Relaxed structures: amorphous Ti78Si22 oxide

A learned potential made each cell by melting and quenching, and DFT then relaxed it at 0 K.

A cell of the glass, with its volume free (O66Si7Ti26), relaxed in r2SCAN+rVV10:
99
Lattice="10.4495 0 0 0 10.4495 0 0 0 10.4495" pbc="T T T"
O 6.43 4.13 0.089
Ti 4.468 7.738 0.106
O 2.008 2.26 0.158
Si 8.035 3.726 0.273
O 0.389 6.971 0.253
Ti 5.52 0.304 0.495
Ti 7.591 8.491 0.515
O 7.27 0.13 0.732
O 9.367 9.221 0.711
O 1.686 9.766 0.792
Ti 4.801 3.671 1.213
O 4.535 6.233 1.27
Ti 0.376 8.377 1.374
O 4.361 9.307 1.429
O 9.848 1.313 1.531
O 7.115 6.983 1.455
Ti 1.234 1.334 1.593
O 5.264 1.963 1.554
O 8.309 3.423 1.841
O 3.206 4.009 2.048
Ti 5.866 6.161 2.466
O 2.034 7.746 2.475
Ti 2.87 9.413 2.468
O 2.848 0.823 2.667
O 5.86 4.295 2.695
O 7.522 9.033 2.772
O 0.927 2.649 2.898
O 0.932 5.215 2.922
O 9.956 7.637 2.887
Ti 9.304 2.542 3.092
O 0.757 9.983 3.086
O 7.647 1.557 3.53
Ti 2.222 3.971 3.548
Ti 5.984 2.589 3.641
Si 8.557 8.074 3.597
O 4.978 6.977 3.779
Ti 1.259 6.652 3.868
O 5.458 0.71 3.99
O 4.051 2.715 3.966
O 7.996 6.589 4.039
O 9.117 4.033 4.196
O 3.645 9.278 4.214
Ti 7.103 10.281 4.299
Ti 3.654 1.027 4.465
O 2.707 5.681 4.583
O 9.884 1.445 4.731
O 8.861 9.229 4.747
Si 4.706 8.169 4.822
Ti 0.427 10.028 4.835
Si 8.934 5.48 4.867
O 6.124 8.895 4.976
O 6.384 3.375 5.176
O 10.377 6.138 5.221
O 1.942 0.666 5.344
O 1.054 8.336 5.327
O 2.208 3.437 5.484
O 4.192 7.543 6.226
O 7.029 0.376 6.303
O 4.18 1.519 6.314
Si 9.705 1.638 6.344
O 8.132 5.355 6.261
Ti 2.932 4.923 6.383
O 9.767 0.041 6.715
O 8.469 2.537 6.819
Ti 7.182 3.741 6.769
Ti 2.232 1.901 6.914
Ti 0.558 7.334 6.938
O 9.16 7.889 6.956
O 0.491 2.274 7.125
O 4.622 4.91 7.072
O 1.937 6.115 7.209
Ti 8.171 9.52 7.161
O 6.786 7.921 7.446
Ti 5.523 1.02 7.462
O 4.888 9.768 7.531
Ti 4.979 8.036 7.803
O 5.963 2.896 7.911
O 2.591 3.394 8.04
Ti 8.154 6.638 8.005
O 1.009 8.606 8.106
O 2.506 0.613 8.192
O 7.087 5.078 8.294
O 10.046 6.052 8.298
Ti 5.35 4.685 8.747
O 8.099 10.147 8.784
O 4.982 6.539 9.125
Ti 1.728 9.832 9.191
O 5.201 0.973 9.381
O 3.312 8.495 9.424
O 0.177 0.428 9.516
O 8.163 7.421 9.612
Si 2.363 3.54 9.655
Si 10.428 5.644 9.839
O 8.41 2.389 9.873
O 1.275 4.685 9.914
O 3.931 4.005 9.975
O 5.912 8.804 10.074
Ti 9.009 0.684 10.226
O 9.097 4.905 10.376

A cell of the glass, with its volume free (O66Si7Ti26), relaxed in r2SCAN+rVV10:
99
Lattice="10.6954 0 0 0 10.6954 0 0 0 10.6954" pbc="T T T"
O 1.999 6.837 0.028
Ti 6.913 5.854 0.051
O 8.284 4.665 0.223
O 1.816 1.73 0.371
Ti 4.206 8.068 0.393
Si 0.262 1.322 0.513
O 3.395 4.474 0.519
O 10.435 7.997 0.496
O 7.739 7.362 0.587
O 7.948 1.976 0.977
O 5.536 9.14 0.957
O 4.333 2.164 1.116
O 2.483 9.131 1.19
Ti 2.272 5.769 1.419
Ti 5.036 3.829 1.486
O 0.866 4.418 1.539
Ti 9.022 7.984 1.606
O 6.024 5.514 1.663
O 3.934 6.905 1.863
O 10.517 1.722 2.038
O 8.037 9.461 2.157
Si 6.41 9.294 2.34
O 0.44 9.972 2.494
Si 7.802 2.332 2.56
Si 2.05 9.82 2.593
O 2.903 0.468 2.738
Ti 4.566 1.196 2.715
O 6.236 2.778 2.661
Ti 0.237 3.465 2.862
O 8.782 3.651 2.894
O 4.033 4.517 3.029
O 1.656 6.499 2.992
O 9.031 6.745 2.962
O 5.799 10.606 3.042
Ti 5.185 6.369 3.243
O 6.084 7.931 3.203
O 8.353 1.126 3.484
Ti 9.876 0.092 3.606
O 1.71 3.104 3.81
Ti 8.599 5.291 3.848
O 2.48 8.883 3.824
O 6.689 5.323 4.019
O 10.478 4.87 4.247
Si 2.264 7.347 4.225
O 4.304 2.066 4.26
Ti 3.35 3.53 4.514
O 9.681 9.135 4.514
O 3.77 6.772 4.629
O 0.232 0.926 4.79
O 1.12 7.253 5.412
O 7.463 2.735 5.514
O 4.762 4.289 5.589
Ti 6.62 4.333 5.692
O 8.377 5.293 5.76
O 2.4 4.917 5.864
Ti 0.574 5.249 5.871
Ti 10.143 8.351 6.028
Ti 1.335 0.68 6.253
O 2.189 9.842 6.297
O 2.862 1.849 6.4
Ti 3.991 5.797 6.536
O 5.834 6.375 6.504
O 0.264 3.593 6.601
O 7.347 10.69 6.694
O 8.444 8.167 6.787
O 10.431 9.951 6.834
Ti 7.544 1.748 7.091
O 5.472 2.092 7.138
O 10.264 6.314 7.083
O 3.747 7.499 7.448
Si 4.016 1.47 7.496
O 6.946 4.236 7.532
Ti 8.603 5.529 7.641
Si 7.676 9.373 7.591
O 9.296 1.554 7.713
Ti 2.935 9.127 7.887
O 4.024 10.616 7.896
O 0.975 1.173 8.066
O 4.463 4.978 8.148
O 6.267 8.794 8.149
Ti 0.035 2.926 8.235
Ti 5.701 7.112 8.211
Ti 5.556 3.512 8.618
O 9.287 4.156 8.603
Ti 10.285 10.58 8.606
O 1.083 9.047 8.681
O 7.399 6.351 8.806
O 8.651 9.814 8.833
O 3.891 2.374 8.91
O 7.135 2.232 8.986
O 1.463 3.685 9.175
O 3.322 8.838 9.683
O 10.069 2.223 10.145
O 5.221 6.859 10.055
Ti 2.719 3.031 10.245
Ti 8.298 2.983 10.22
O 5.877 3.994 10.365
Ti 1.287 8.605 10.486
O 0.154 10.531 10.519

A cell of the glass, with its volume free (O66Si7Ti26), relaxed in r2SCAN+rVV10:
99
Lattice="10.5393 0 0 0 10.5393 0 0 0 10.5393" pbc="T T T"
O 0.425 8.023 0.135
Ti 2.825 3.286 0.289
O 10.032 0.244 0.635
Si 8.148 6.184 0.624
O 6.783 5.341 0.77
O 5.721 8.86 0.758
O 3.705 0.321 0.874
O 3.138 8.28 0.967
O 1.585 2 1.085
Ti 10.066 2.058 1.196
O 8.003 2.889 1.251
O 1.425 6.092 1.282
Ti 5.165 4.963 1.514
Ti 1.483 7.839 1.664
Si 4.569 8.249 1.731
O 3.75 3.628 1.79
O 4.802 6.65 2.049
O 8.777 6.314 2.071
Ti 2.548 0.799 2.197
O 10.495 3.564 2.226
O 1.557 9.871 2.517
O 6.416 0.974 2.562
O 9.155 1.28 2.703
O 6.091 3.902 2.915
Ti 7.443 2.299 3.03
O 0.058 7.831 3.052
O 4.629 9.188 3.06
Si 9.487 6.717 3.447
O 3.676 1.268 3.622
O 2.425 7.664 3.597
O 2.188 5.004 3.734
O 1.115 1.807 3.78
Ti 0.686 4.083 3.826
Ti 5.529 10.519 3.899
O 10.079 5.424 4.222
Ti 1.242 8.991 4.283
O 7.035 9.57 4.338
Ti 10.003 1.142 4.372
O 8.386 7.319 4.415
Ti 5.277 3.924 4.595
O 4.595 5.605 4.606
O 10.051 9.888 4.578
O 6.275 2.185 4.742
O 8.672 2.479 4.716
Ti 2.957 6.351 4.791
Ti 2.559 1.798 5.107
O 2.286 10.295 5.167
Si 7.518 8.347 5.265
O 3.923 3.031 5.58
O 1.263 3.38 5.631
O 6.727 4.559 5.702
O 5.072 10.409 5.72
O 6.326 7.402 5.863
O 0.687 8.204 5.886
O 3.286 8.047 6.072
Ti 7.401 2.612 6.2
O 10.405 0.958 6.313
O 2.022 5.937 6.368
O 8.412 8.889 6.517
Si 6.475 5.959 6.586
Ti 3.601 9.875 6.563
Ti 10.043 9.556 6.722
O 2.825 1.243 6.89
O 7.809 1.036 7.02
O 8.944 3.379 7.221
Ti 1.454 4.27 7.265
O 5.866 2.508 7.445
O 5.131 5.612 7.385
Ti 1.91 7.701 7.42
O 7.826 6.067 7.508
Ti 4.057 2.446 7.646
Ti 9.923 1.836 7.911
O 3.175 4.089 7.937
O 0.89 2.665 8.129
O 0.129 5.339 8.124
O 4.661 0.388 8.214
O 0.396 8.538 8.157
O 2.994 9.14 8.224
Ti 6.523 0.573 8.292
Ti 8.83 4.888 8.382
O 9.627 0.007 8.464
Ti 4.148 5.869 8.891
O 6.724 9.391 8.859
O 2.353 6.581 8.958
O 7.45 4.001 9.279
O 5.253 7.209 9.41
O 3.514 2.092 9.51
Ti 3.33 0.145 9.641
O 1.574 0.121 9.653
O 6.894 1.459 9.815
O 9.419 2.436 9.851
Si 6.382 8.252 9.95
Ti 0.054 9.726 9.859
Ti 0.792 5.965 10.098
Si 7.82 2.731 10.19
O 1.485 4.301 10.156
O 9.36 5.567 10.213
O 4.332 4.73 10.28
O 7.789 7.564 10.382
